Relaxed point defects in ZnAlPS (R3m)

Each is one defect in a periodic cell, named by the atoms that it adds and removes. Nearby atoms may have rearranged, and its site needn't be the most stable one. Unless it was free, the lattice is the bulk crystal's, which may come from another functional.

Si in place of one P atom (Al12P11S12SiZn12, charge +2, atomic moments summing to 0.4 μB), relaxed in r2SCAN:
48
Lattice="-7.6924 2.2206 -6.2576 -1.9231 -7.7721 -6.2576 -9.6155 1.1103 6.2576" pbc="T T T"
Si -9.728 -5.622 -9.379
Al -9.694 -3.195 -9.342
S -3.834 -6.654 -7.132
S -13.443 -3.332 -7.118
S -5.736 -3.32 -7.138
S -9.527 -3.203 -7.055
S -7.673 -0.006 -7.134
Zn -15.339 -4.456 -6.25
Zn -7.632 -4.41 -6.253
Zn -11.468 -4.296 -6.271
Zn -9.631 -1.033 -6.248
P -11.56 -4.489 -3.96
P -15.432 -4.452 -3.937
P -7.689 -4.449 -3.932
P -3.891 -4.417 -3.941
P -17.341 -1.157 -3.936
P -9.637 -1.224 -3.943
P -5.77 -1.169 -3.943
P -13.491 -1.136 -3.941
P -11.647 2.25 -3.943
Al -13.504 -5.547 -3.218
Al -9.603 -5.549 -3.216
Al -11.596 -2.279 -3.208
Al -15.408 -2.238 -3.175
Al -7.675 -2.25 -3.151
Al -9.988 0.89 -3.234
Al -13.538 1.077 -3.209
Al -5.776 -5.531 -3.149
Al -3.865 -2.233 -3.149
Al -5.682 0.967 -3.085
S -9.019 1.451 -1.25
S -9.552 -5.524 -0.882
S -11.526 -2.252 -0.896
S -7.686 -2.211 -0.863
S -3.854 -2.231 -0.851
S -13.473 1.124 -0.896
S -5.608 1.118 -0.799
Zn -13.463 -3.33 -0.004
Zn -9.602 -3.296 0.01
Zn -5.788 -3.343 -0.003
Zn -3.786 -0.058 0.009
Zn -15.376 -0.015 -0.006
Zn -7.524 -0.016 -0.02
Zn -11.931 -0.237 0.127
P -7.737 0 2.293
P -11.554 -0.018 2.357
Al -9.623 -1.159 3.038
Zn -9.569 1.127 5.661
